Relaxed structures: Ta4V3

In Ta4V3, every V atom was replaced by Ti, Mo or W. Each began in the structure of Ta4V3, and the atoms and the lattice relaxed within its symmetry.

Ta4V3 (P6/mmm), relaxed in LDA (VASP):
{"group": "P6/mmm", "cell": {"a": 4.863, "c": 5.283}, "sites": [["Ta", "2c", "1/3", "2/3", 0], ["Ta", "2e", 0, 0, 0.242], ["V", "3g", 0, 0.5, 0.5]]}

Ta4V3 (P6/mmm), relaxed in r2SCAN+SOC (our DFT code):
{"group": "P6/mmm", "cell": {"a": 4.965, "c": 5.293}, "sites": [["Ta", "2c", "1/3", "2/3", 0], ["Ta", "2e", 0, 0, 0.2427], ["V", "3g", 0, 0.5, 0.5]]}

Ta4V3 (P6/mmm), relaxed in MS1 (VASP):
{"group": "P6/mmm", "cell": {"a": 4.944, "c": 5.286}, "sites": [["Ta", "2c", "1/3", "2/3", 0], ["Ta", "2e", 0, 0, 0.2429], ["V", "3g", 0, 0.5, 0.5]]}

Ta4Ti3 (P6/mmm), relaxed in LDA (VASP) (doubtful: it relaxed to a cell whose proportions differ from the given one's by over 8%):
{"group": "P6/mmm", "cell": {"a": 4.978, "c": 5.364}, "sites": [["Ta", "2c", "1/3", "2/3", 0], ["Ta", "2e", 0, 0, 0.2375], ["Ti", "3g", 0, 0.5, 0.5]]}

Ta4Ti3 (P6/mmm), relaxed in r2SCAN+SOC (our DFT code):
{"group": "P6/mmm", "cell": {"a": 5.216, "c": 5.232}, "sites": [["Ta", "2c", "1/3", "2/3", 0], ["Ta", "2e", 0, 0, 0.2433], ["Ti", "3g", 0, 0.5, 0.5]]}

Ta4Ti3 (P6/mmm), relaxed in MS1 (VASP):
{"group": "P6/mmm", "cell": {"a": 5.259, "c": 5.112}, "sites": [["Ta", "2c", "1/3", "2/3", 0], ["Ta", "2e", 0, 0, 0.2461], ["Ti", "3g", 0, 0.5, 0.5]]}

Ta4Mo3 (P6/mmm), relaxed in LDA (VASP):
{"group": "P6/mmm", "cell": {"a": 5.088, "c": 5.255}, "sites": [["Mo", "3g", 0, 0.5, 0.5], ["Ta", "2c", "1/3", "2/3", 0], ["Ta", "2e", 0, 0, 0.2432]]}

Ta4Mo3 (P6/mmm), relaxed in MS1 (VASP):
{"group": "P6/mmm", "cell": {"a": 5.13, "c": 5.288}, "sites": [["Mo", "3g", 0, 0.5, 0.5], ["Ta", "2c", "1/3", "2/3", 0], ["Ta", "2e", 0, 0, 0.2436]]}

Ta4W3 (P6/mmm), relaxed in PBEsol (our DFT code):
{"group": "P6/mmm", "cell": {"a": 5.18, "c": 5.233}, "sites": [["Ta", "2c", "1/3", "2/3", 0], ["Ta", "2e", 0, 0, 0.2454], ["W", "3g", 0, 0.5, 0.5]]}

Ta4W3 (P6/mmm), relaxed in LDA (VASP):
{"group": "P6/mmm", "cell": {"a": 5.155, "c": 5.206}, "sites": [["Ta", "2c", "1/3", "2/3", 0], ["Ta", "2e", 0, 0, 0.2446], ["W", "3g", 0, 0.5, 0.5]]}

Ta4W3 (P6/mmm), relaxed in r2SCAN+SOC (our DFT code):
{"group": "P6/mmm", "cell": {"a": 5.21, "c": 5.259}, "sites": [["Ta", "2c", "1/3", "2/3", 0], ["Ta", "2e", 0, 0, 0.2464], ["W", "3g", 0, 0.5, 0.5]]}

Ta4W3 (P6/mmm), relaxed in MS1 (VASP):
{"group": "P6/mmm", "cell": {"a": 5.184, "c": 5.226}, "sites": [["Ta", "2c", "1/3", "2/3", 0], ["Ta", "2e", 0, 0, 0.246], ["W", "3g", 0, 0.5, 0.5]]}

Ta4Ti3 (P6/mmm), held on the lattice of Ta4V3, relaxed in r2SCAN (our DFT code):
{"group": "P6/mmm", "cell": {"a": 4.97, "c": 5.29}, "sites": [["Ta", "2c", "1/3", "2/3", 0], ["Ta", "2e", 0, 0, 0.2372], ["Ti", "3g", 0, 0.5, 0.5]]}

Ta4Ti3 (P6/mmm), held on the lattice of Ta4V3, relaxed in PBEsol (our DFT code):
{"group": "P6/mmm", "cell": {"a": 4.92, "c": 5.285}, "sites": [["Ta", "2c", "1/3", "2/3", 0], ["Ta", "2e", 0, 0, 0.2371], ["Ti", "3g", 0, 0.5, 0.5]]}

Ta4Ti3 (P6/mmm), held on the lattice of Ta4V3, relaxed in LDA (VASP):
{"group": "P6/mmm", "cell": {"a": 4.863, "c": 5.283}, "sites": [["Ta", "2c", "1/3", "2/3", 0], ["Ta", "2e", 0, 0, 0.2367], ["Ti", "3g", 0, 0.5, 0.5]]}

Ta4Ti3 (P6/mmm), held on the lattice of Ta4V3, relaxed in r2SCAN+SOC (our DFT code):
{"group": "P6/mmm", "cell": {"a": 4.965, "c": 5.293}, "sites": [["Ta", "2c", "1/3", "2/3", 0], ["Ta", "2e", 0, 0, 0.2371], ["Ti", "3g", 0, 0.5, 0.5]]}

Ta4Ti3 (P6/mmm), held on the lattice of Ta4V3, relaxed in MS1 (VASP):
{"group": "P6/mmm", "cell": {"a": 4.943, "c": 5.286}, "sites": [["Ta", "2c", "1/3", "2/3", 0], ["Ta", "2e", 0, 0, 0.2373], ["Ti", "3g", 0, 0.5, 0.5]]}
